Relaxed crystal structures

TiVSe4 (P2/m), relaxed in r2SCAN+rVV10:
{"group": "P2/m", "cell": {"a": 6.026, "b": 3.465, "c": 6.085, "beta": 90.24}, "sites": [["Ti", "1a", 0, 0, 0], ["V", "1e", 0.5, 0.5, 0], ["Se", "2m", 0.337, 0, 0.7498], ["Se", "2n", 0.1683, 0.5, 0.254]]}

HfVS4 (P2/m), relaxed in r2SCAN+rVV10:
{"group": "P2/m", "cell": {"a": 6.001, "b": 3.463, "c": 5.764, "beta": 90.1}, "sites": [["Hf", "1a", 0, 0, 0], ["V", "1e", 0.5, 0.5, 0], ["S", "2m", 0.3492, 0, 0.7581], ["S", "2n", 0.179, 0.5, 0.254]]}

HfNbS4 (P2/m), relaxed in r2SCAN+rVV10:
{"group": "P2/m", "cell": {"a": 6.081, "b": 3.483, "c": 5.888, "beta": 89.61}, "sites": [["Hf", "1a", 0, 0, 0], ["Nb", "1e", 0.5, 0.5, 0], ["S", "2m", 0.3387, 0, 0.7479], ["S", "2n", 0.1721, 0.5, 0.2535]]}

TiVO4 (Pmm2), relaxed in r2SCAN+rVV10:
{"group": "Pmm2", "cell": {"a": 3.742, "b": 2.968, "c": 5.905}, "sites": [["Ti", "1a", 0, 0, 0.68], ["V", "1d", 0.5, 0.5, 0.3185], ["O", "1c", 0.5, 0, 0.5804], ["O", "1b", 0, 0.5, 0.4134], ["O", "1b", 0, 0.5, 0.857], ["O", "1c", 0.5, 0, 0.1547]]}

TiTaO4 (P2/m), relaxed in r2SCAN+rVV10:
{"group": "P2/m", "cell": {"a": 5.36, "b": 3.081, "c": 4.531, "beta": 91.67}, "sites": [["Ti", "1a", 0, 0, 0], ["Ta", "1e", 0.5, 0.5, 0], ["O", "2m", 0.3442, 0, 0.7773], ["O", "2n", 0.1801, 0.5, 0.2049]]}

HfTaSe4 (P21/m), relaxed in r2SCAN+rVV10:
{"group": "P2_1/m", "cell": {"a": 12.531, "b": 3.609, "c": 6.23, "beta": 89.8}, "sites": [["Ta", "2e", 0.113, 0.25, 0.0021], ["Hf", "2e", 0.3695, 0.75, 0.004], ["Se", "2e", 0.0412, 0.75, 0.2666], ["Se", "2e", 0.2819, 0.25, 0.2593], ["Se", "2e", 0.5431, 0.75, 0.2534], ["Se", "2e", 0.8007, 0.25, 0.2489]]}

HfTaSe4 (P2/m), relaxed in r2SCAN+rVV10:
{"group": "P2/m", "cell": {"a": 18.778, "b": 3.614, "c": 6.257, "beta": 89.63}, "sites": [["Ta", "1a", 0, 0, 0], ["Ta", "2n", 0.1512, 0.5, 0.0084], ["Hf", "2m", 0.3257, 0, 0.011], ["Hf", "1e", 0.5, 0.5, 0], ["Se", "2m", 0.1054, 0, 0.2705], ["Se", "2n", 0.2663, 0.5, 0.2621], ["Se", "2m", 0.4421, 0, 0.2567], ["Se", "2n", 0.616, 0.5, 0.2462], ["Se", "2m", 0.7881, 0, 0.2383], ["Se", "2n", 0.948, 0.5, 0.2613]]}
